Relaxed point defects in GeCd14Te16 (I-42m)

Each is one defect in a periodic cell, named by the atoms that it adds and removes. Nearby atoms may have rearranged, and its site needn't be the most stable one. Unless it was free, the lattice is the bulk crystal's, which may come from another functional.

One interstitial Ag atom (AgCd28Ge2Te32), relaxed in r2SCAN+rVV10 with the lattice free:
63
Lattice="6.5028 6.5028 0 6.4773 -6.4773 0 -9.7159 9.7159 -25.6117" pbc="T T T"
Ge -3.236 3.239 -25.577
Te -1.595 4.88 -24.361
Te 1.626 8.101 -24.361
Te -4.773 8.179 -24.227
Te -1.674 11.278 -24.227
Cd -3.197 6.441 -22.64
Cd 0.064 9.703 -22.64
Cd -6.511 9.755 -22.64
Cd -3.25 13.016 -22.64
Te -1.6 1.602 -21.006
Te -4.873 4.875 -21.006
Te 1.594 4.911 -21.009
Te -1.564 8.069 -21.009
Cd -3.236 3.239 -19.389
Cd -3.223 9.729 -19.443
Cd -6.475 6.477 -19.324
Cd 0.015 6.49 -19.291
Te -1.628 4.847 -17.711
Te -4.829 8.123 -17.749
Te 1.658 8.133 -17.711
Te -1.618 11.334 -17.749
Cd 0.02 3.237 -16.084
Cd -3.238 6.495 -16.084
Cd 3.268 6.485 -16.084
Cd 0.01 9.743 -16.084
Te -1.601 1.603 -14.456
Te -4.872 4.874 -14.456
Te 1.641 4.865 -14.448
Te -1.61 8.115 -14.448
Cd 0.002 0 -12.776
Cd -3.236 3.239 -12.85
Cd 3.254 3.251 -12.786
Cd 0.015 6.49 -12.816
Te -1.618 4.857 -11.202
Te 1.649 8.124 -11.202
Te 1.629 1.627 -11.145
Te 4.879 4.876 -11.145
Cd 3.259 -0.017 -9.53
Cd 6.522 3.246 -9.53
Cd -0.014 3.256 -9.53
Cd 3.249 6.519 -9.53
Te 1.643 -1.64 -7.882
Te -1.638 1.64 -7.882
Te 4.912 1.593 -7.91
Te 1.595 4.91 -7.91
Cd 3.254 3.251 -6.372
Cd 0.002 0 -6.283
Cd 3.241 -3.239 -6.188
Cd 6.492 0.013 -6.173
Te 1.651 1.649 -4.71
Te 4.856 4.854 -4.71
Te 4.863 -1.617 -4.527
Te 8.122 1.642 -4.527
Cd 6.636 -3.186 -2.98
Cd 9.691 -0.131 -2.98
Cd 3.294 0.156 -2.98
Cd 6.349 3.212 -2.98
Te 4.935 -4.933 -1.472
Te 1.547 -1.544 -1.472
Te 8.31 -1.805 -1.213
Te 4.675 1.83 -1.213
Ge 6.492 0.013 -0.211
Ag 3.241 -3.239 -0.016
